Relaxed structures: In on InGaP2(001)

The contact is strained to fit the semiconductor's face, in one or more orientations, and the learned potential PET-MAD chose the terminations. DFT then relaxed each cell, with the semiconductor's middle held.

A periodic cell with two interfaces (Ga15In46P32), relaxed in r2SCAN:
93
Lattice="4.002 4.002 0 -8.0041 4.002 0 -3.137 0.7552 47.7285" pbc="T T T"
Ga 0 0 0
Ga -4.002 4.002 0
Ga 0 4.002 0
P -6.003 4.002 1.308
P -2.001 4.002 1.308
P 2.001 4.002 1.308
In -2.001 2.001 2.857
In -6.003 6.003 2.857
In -2.001 6.003 2.857
P -4.002 2.001 4.406
P 0 2.001 4.406
P -4.002 6.003 4.406
Ga -8.004 4.002 5.714
Ga -4.002 4.002 5.714
Ga 0 4.002 5.714
P -6.002 3.993 7.019
P -2.003 4.002 7.019
P 2.001 3.996 7.017
In -2.006 1.997 8.561
In -6.003 5.995 8.563
In -2.004 5.997 8.576
P -3.997 1.967 10.116
P -0.003 1.989 10.107
P -4.011 6.009 10.12
Ga -8.035 4.014 11.435
Ga -4.003 3.984 11.383
Ga 0.02 3.963 11.436
P -6.001 4.005 12.688
P -2.011 3.96 12.697
P 1.995 3.982 12.79
In -2.014 5.987 14.195
In -2.185 2.012 14.338
In -5.806 5.943 14.332
P 0.007 1.929 15.738
In -4.237 2.536 16.41
In -3.78 5.362 16.416
In 0.436 3.891 17.315
In -8.471 4 17.355
In -4.511 2.399 19.439
In -3.572 5.586 19.468
In -1.36 3.157 19.692
In -6.692 4.879 19.717
In 1.953 4.061 19.963
In -2.887 4.101 22.319
In 0.23 5.051 22.337
In -0.349 1.805 22.415
In -6.077 3.316 22.363
In -5.108 6.477 22.391
In -3.318 3.505 25.33
In -0.245 4.38 25.281
In -9.014 4.982 25.268
In -5.696 5.723 25.32
In -2.532 6.67 25.351
In -7.277 6.787 27.716
In -2.386 2.127 27.98
In -4.047 7.428 27.995
In -4.745 4.344 28.247
In -1.579 5.27 28.242
In 0.971 4.348 30.365
In -7.181 5.232 30.355
In -4.539 4.526 31.32
In -1.706 4.98 31.299
P -9.101 4.773 31.989
In -1.155 2.96 33.393
In -5.097 6.571 33.382
In -5.133 2.747 33.536
P -7.127 6.768 34.939
P -3.104 2.767 35.033
P -3.158 6.76 35.036
Ga 0.899 4.74 36.292
Ga -7.16 4.788 36.291
Ga -3.133 4.764 36.342
P -9.134 4.763 37.623
P -5.154 4.767 37.609
P -1.111 4.756 37.607
In -5.137 2.76 39.152
In -1.136 2.765 39.166
In -5.134 6.759 39.166
P -3.14 2.759 40.709
P -7.138 6.759 40.712
P -3.132 6.757 40.71
Ga -7.139 4.757 42.015
Ga -3.137 4.757 42.015
Ga 0.865 4.757 42.015
P -9.14 4.757 43.323
P -5.138 4.757 43.323
P -1.136 4.757 43.323
In -5.138 2.756 44.872
In -1.136 2.756 44.872
In -5.138 6.758 44.872
P -3.137 2.756 46.421
P -7.139 6.758 46.421
P -3.137 6.758 46.421

A periodic cell with two interfaces (Ga15In44P32), relaxed in r2SCAN:
91
Lattice="4.002 4.002 0 -8.0041 4.002 0 4.1896 -2.9602 45.8252" pbc="T T T"
Ga 0 0 0
Ga -4.002 4.002 0
Ga 0 4.002 0
P -6.003 4.002 1.308
P -2.001 4.002 1.308
P 2.001 4.002 1.308
In -2.001 2.001 2.857
In 2.001 2.001 2.857
In -2.001 6.003 2.857
P -4.002 2.001 4.406
P 0 2.001 4.406
P -4.002 6.003 4.406
Ga 0 0 5.714
Ga -4.002 4.002 5.714
Ga 0 4.002 5.714
P -6.003 3.998 7.017
P -2.001 3.997 7.015
P 2.001 3.998 7.016
In -1.998 1.996 8.563
In 2.002 1.997 8.566
In -2.006 5.997 8.562
P -4.004 1.99 10.107
P 0.001 2.002 10.113
P -4.002 5.985 10.116
Ga 0.003 -0.008 11.397
Ga -3.998 3.975 11.42
Ga -0.005 4.007 11.422
P -6.012 3.977 12.722
P -2.006 3.988 12.736
P 2.017 3.992 12.711
In -1.877 1.981 14.322
In 1.982 1.985 14.31
In -2.152 5.983 14.337
P -4.014 1.954 15.8
In -0.041 -0.039 16.077
In 0.148 3.265 16.235
In -4.17 4.626 16.269
In -3.985 1.957 18.566
In 1.632 0.425 18.663
In 2.312 3.542 18.693
In -0.967 2.752 18.897
In -3.028 5.257 18.928
In 0.09 1.075 21.362
In 3.281 1.903 21.388
In -5.417 2.689 21.532
In 0.898 4.329 21.471
In -2.268 3.5 21.755
In 1.262 2.418 24.092
In 4.502 3.212 24.079
In 3.678 0.128 24.385
In -1.908 1.645 24.419
In -1.026 4.879 24.461
In -1.031 0.053 26.884
In 5.513 2.109 26.93
In -0.182 3.392 27.061
In -3.331 2.737 27.152
In 2.199 1.101 27.251
In 4.892 0.876 29.54
In -0.459 1.277 29.51
In 0.234 4.998 29.722
P 2.208 1.079 30.021
In 2.166 -1.093 31.451
In -1.813 3.028 31.514
In 2.198 3.212 31.49
P 4.162 -0.969 33.084
P 0.198 3.065 33.105
P 4.194 3.063 33.081
Ga 0.202 1.051 34.403
Ga 4.167 1.052 34.384
Ga 0.18 5.054 34.42
P 2.188 1.049 35.714
P 6.172 1.047 35.703
P -1.81 1.051 35.706
In 2.185 -0.959 37.257
In -1.816 3.05 37.257
In 2.188 3.055 37.258
P 4.187 -0.959 38.807
P 0.185 3.045 38.806
P 4.188 3.045 38.808
Ga 0.188 1.042 40.112
Ga 4.19 1.042 40.112
Ga 0.188 5.044 40.112
P -1.813 1.042 41.419
P 2.189 1.042 41.419
P 6.191 1.042 41.419
In 2.189 -0.959 42.968
In -1.814 3.043 42.968
In 2.189 3.043 42.968
P 4.19 -0.959 44.518
P 0.188 3.043 44.518
P 4.19 3.043 44.518

A periodic cell with two interfaces (Ga30In83P60), relaxed in r2SCAN:
173
Lattice="-8.0041 0 0 -4.002 -12.0061 0 -2.4496 -3.6121 44.1571" pbc="T T T"
Ga -8.004 -8.004 0
Ga -4.002 -8.004 0
Ga -8.004 -4.002 0
Ga -4.002 -4.002 0
Ga -4.002 0 0
Ga 0 0 0
P -10.005 -12.006 1.308
P -6.003 -12.006 1.308
P -10.005 -8.004 1.308
P -6.003 -8.004 1.308
P -6.003 -4.002 1.308
P -2.001 -4.002 1.308
In -10.005 -10.005 2.857
In -6.003 -10.005 2.857
In -10.005 -6.003 2.857
In -6.003 -6.003 2.857
In -6.003 -2.001 2.857
In -2.001 -2.001 2.857
P -8.004 -10.005 4.406
P -4.002 -10.005 4.406
P -8.004 -6.003 4.406
P -4.002 -6.003 4.406
P -8.004 -2.001 4.406
P -4.002 -2.001 4.406
Ga -12.006 -12.006 5.714
Ga -8.004 -12.006 5.714
Ga -8.004 -8.004 5.714
Ga -4.002 -8.004 5.714
Ga -8.004 -4.002 5.714
Ga -4.002 -4.002 5.714
P -10.006 -12.002 7.029
P -6.003 -12.008 7.024
P -10.007 -8.008 7.022
P -6.002 -7.995 7.018
P -6.003 -4.006 7.019
P -2.001 -4.013 7.016
In -10.015 -10 8.587
In -5.996 -9.995 8.561
In -10.006 -6.01 8.573
In -6.006 -6 8.578
In -6.002 -2.006 8.566
In -2.003 -2.016 8.561
P -7.993 -9.984 10.106
P -4.019 -10 10.144
P -8.009 -5.983 10.128
P -4.002 -6.024 10.13
P -8.008 -2.002 10.109
P -4 -2.037 10.11
Ga -12.028 -12.02 11.428
Ga -7.985 -12.014 11.362
Ga -7.988 -7.985 11.425
Ga -8.014 -3.975 11.438
Ga -3.998 -4.036 11.441
Ga -4.017 -8.006 11.468
P -9.976 -12.005 12.648
P -6.037 -12.034 12.726
P -9.983 -8.007 12.746
P -6.025 -7.957 12.798
P -6.012 -4.036 12.752
P -2.003 -3.978 12.771
In -5.88 -1.985 14.218
In -9.878 -10.041 14.258
In -6.184 -10.01 14.285
In -9.949 -6.001 14.31
In -6.156 -5.97 14.439
In -2.246 -1.995 14.389
In -3.969 -10.515 16.156
In -7.954 -1.46 16.153
In -3.941 -5.77 16.385
In -8.057 -10.643 16.47
In -8.151 -6.019 16.708
In -4.36 -1.59 16.684
In -5.265 -8.262 17.498
In -1.787 -3.509 17.505
In -5.723 -11.811 18.375
In -7.979 -8.599 18.512
In -4.717 -3.903 18.579
In -10.581 -7.129 18.707
In -10.849 -10.195 18.925
In -7.149 -1.939 18.915
In -8.566 -12.069 19.599
In -7.71 -4.966 19.588
In -5.305 -6.653 20.242
In -2.21 -2.247 20.355
In -6.123 -9.792 20.766
In -2.479 -5.259 21.09
In -11.871 -12.121 21.26
In -8.444 -7.686 21.393
In -5.196 -2.791 21.371
In -11.364 -8.736 21.723
In -9.023 -10.729 22.471
In -8.029 -3.68 22.651
In -6.435 -12.52 22.998
In -6.143 -6.351 23.203
In -3.671 -4.408 23.717
In -10.167 -13.26 23.818
In -6.532 -9.412 23.885
In -9.126 -6.364 24.188
In -11.979 -10.992 24.706
In -3.788 -7.812 24.704
In -12.827 -14.028 25.333
In -9.267 -9.491 25.307
In -6.306 -4.087 25.387
In -7.797 -13.774 25.566
In -6.695 -7.102 26.263
In -10.33 -4.82 26.582
In -6.31 -10.244 26.932
In -8.898 -11.701 27.498
In -11.851 -11.925 27.604
In -4.142 -7.599 27.702
In -9.121 -7.721 27.818
In -4.704 -3.496 27.904
In -7.899 -3.429 27.869
In -4.435 -9.759 29.714
In -8.456 -9.781 29.812
In -4.492 -5.673 29.831
In -8.467 -5.582 29.774
In -8.488 -13.37 29.88
In -12.439 -13.494 29.95
P -6.423 -9.646 31.35
P -6.477 -13.599 31.424
P -10.476 -9.659 31.387
P -10.465 -5.6 31.374
P -6.488 -5.638 31.399
P -10.441 -13.596 31.493
Ga -6.447 -11.594 32.734
Ga -10.455 -7.63 32.672
Ga -6.456 -7.648 32.69
Ga -6.457 -3.634 32.727
Ga -2.463 -3.622 32.715
Ga -10.466 -11.596 32.776
P -8.445 -11.603 34.049
P -8.459 -7.632 34.002
P -4.45 -7.621 34
P -8.464 -3.616 34.027
P -4.455 -3.623 34.032
P -12.469 -11.61 34.064
In -12.461 -13.627 35.59
In -8.455 -13.62 35.579
In -8.452 -9.604 35.592
In -4.452 -9.598 35.588
In -8.455 -5.63 35.565
In -4.449 -5.63 35.575
P -10.455 -13.619 37.133
P -6.458 -13.621 37.136
P -10.455 -9.612 37.138
P -6.451 -9.609 37.139
P -10.451 -5.618 37.129
P -6.453 -5.616 37.126
Ga -10.454 -11.616 38.444
Ga -6.452 -11.616 38.444
Ga -10.454 -7.614 38.444
Ga -6.452 -7.614 38.444
Ga -6.452 -3.612 38.444
Ga -2.45 -3.612 38.444
P -12.455 -11.616 39.751
P -8.453 -11.616 39.751
P -8.453 -7.614 39.751
P -4.451 -7.614 39.751
P -8.453 -3.612 39.751
P -4.451 -3.612 39.751
In -12.455 -13.617 41.3
In -8.453 -13.617 41.3
In -8.453 -9.615 41.3
In -4.451 -9.615 41.3
In -8.453 -5.613 41.3
In -4.451 -5.613 41.3
P -10.454 -13.617 42.849
P -6.452 -13.617 42.849
P -10.454 -9.615 42.849
P -6.452 -9.615 42.849
P -10.454 -5.613 42.849
P -6.452 -5.613 42.849

A periodic cell with two interfaces (Ga25In72P50), relaxed in r2SCAN:
147
Lattice="4.002 8.0041 0 -8.0041 4.002 0 -4.7268 2.4311 45.4252" pbc="T T T"
Ga 0 0 0
Ga -4.002 4.002 0
Ga 0 4.002 0
Ga -4.002 8.004 0
Ga 0 8.004 0
P -6.003 4.002 1.308
P -2.001 4.002 1.308
P -6.003 8.004 1.308
P -2.001 8.004 1.308
P 2.001 8.004 1.308
In -2.001 2.001 2.857
In -6.003 6.003 2.857
In -2.001 6.003 2.857
In 2.001 6.003 2.857
In -2.001 10.005 2.857
P 0 2.001 4.406
P -4.002 6.003 4.406
P 0 6.003 4.406
P -4.002 10.005 4.406
P 0 10.005 4.406
Ga -4.002 4.002 5.714
Ga 0 4.002 5.714
Ga -4.002 8.004 5.714
Ga 0 8.004 5.714
Ga -4.002 12.006 5.714
P -6.002 4.004 7.017
P -2.001 4.003 7.018
P -6.002 8.009 7.017
P -2 8.001 7.017
P 2.003 8.004 7.017
In -1.996 2.001 8.564
In -5.991 6.008 8.564
In -2 6.002 8.571
In -6.002 10.008 8.571
In -2.007 10.004 8.561
P -7.994 6.002 10.107
P -3.997 6.021 10.124
P 0.001 6 10.12
P -4.001 10.004 10.121
P -0.003 10.009 10.101
Ga -4.008 4.006 11.404
Ga 0.02 3.99 11.421
Ga -4.004 8.018 11.447
Ga -0.019 8.015 11.407
Ga -3.988 12.01 11.415
P -5.99 4.004 12.721
P -1.992 4.012 12.701
P 1.987 8.007 12.69
P -5.998 7.996 12.778
P -2.002 8.034 12.764
In -2.005 2.005 14.246
In -5.907 5.976 14.348
In -1.925 6.003 14.289
In -6.097 10.038 14.298
In -1.964 10.04 14.356
In -8.022 5.592 16.288
In -4.066 10.552 16.331
In -3.901 2.362 16.397
In -3.861 5.381 16.385
In -0.016 6.117 16.474
In -8.1 7.812 18.23
In 0.029 8.253 18.498
In -5.282 8.914 18.479
In -2.767 7.104 18.598
In -5.867 5.699 18.747
In -2.126 10.508 18.759
In -5.002 12.273 18.799
In -2.974 3.772 19.008
In -6.927 10.224 20.897
In -7.66 6.909 21.162
In -1.939 5.813 21.338
In -4.472 7.882 21.35
In -3.84 11.284 21.414
In -2.59 1.799 21.461
In -1.509 9.075 21.49
In -4.931 4.603 21.599
In -1.718 3.881 23.732
In -6.212 11.719 23.703
In -6.631 8.527 23.772
In -7.302 5.238 23.954
In -1.26 7.298 24.131
In -4.286 6.397 24.237
In -3.596 9.759 24.182
In -4.618 2.842 24.264
In -9.19 6.332 26.428
In -8.588 9.566 26.496
In -0.108 9.014 26.7
In -5.362 11.023 26.697
In -3.628 4.787 26.829
In -6.624 4.417 26.905
In -6.119 7.832 26.939
In -3.195 8.431 27.011
In -2.171 6.474 29.042
In -7.141 10.513 29.036
In -1.867 10.46 29.038
In -2.766 2.546 29.059
In -7.637 6.361 29.149
In -6.775 8.427 31.049
In -6.744 4.395 31.095
In -2.74 4.551 31.141
In -2.692 8.514 31.095
In -6.726 12.487 31.121
P -4.745 8.447 32.613
P -8.732 4.421 32.695
P -4.749 4.473 32.689
P -8.73 8.455 32.706
P -0.719 8.451 32.715
Ga -4.73 2.454 34.001
Ga -8.733 6.445 33.995
Ga -4.735 6.468 33.985
Ga -8.73 10.449 34.017
Ga -4.745 10.426 33.986
P -10.733 6.447 35.304
P -6.73 6.45 35.3
P -2.738 6.454 35.304
P -6.728 10.435 35.313
P -2.74 10.44 35.294
In -6.731 4.44 36.843
In -2.731 4.447 36.852
In -6.733 8.438 36.864
In -2.727 8.448 36.858
In -6.727 12.445 36.852
P -8.728 4.435 38.403
P -4.732 4.433 38.402
P -8.736 8.437 38.407
P -4.728 8.436 38.408
P -8.727 12.438 38.405
Ga -4.727 2.431 39.712
Ga -8.729 6.433 39.712
Ga -4.727 6.433 39.712
Ga -8.729 10.435 39.712
Ga -4.727 10.435 39.712
P -10.73 6.433 41.019
P -6.728 6.433 41.019
P -2.726 6.433 41.019
P -6.728 10.435 41.019
P -2.726 10.435 41.019
In -6.728 4.432 42.568
In -10.73 8.434 42.568
In -6.728 8.434 42.568
In -2.726 8.434 42.568
In -6.728 12.436 42.568
P -8.729 4.432 44.117
P -4.727 4.432 44.117
P -8.729 8.434 44.117
P -4.727 8.434 44.117
P -8.729 12.436 44.117
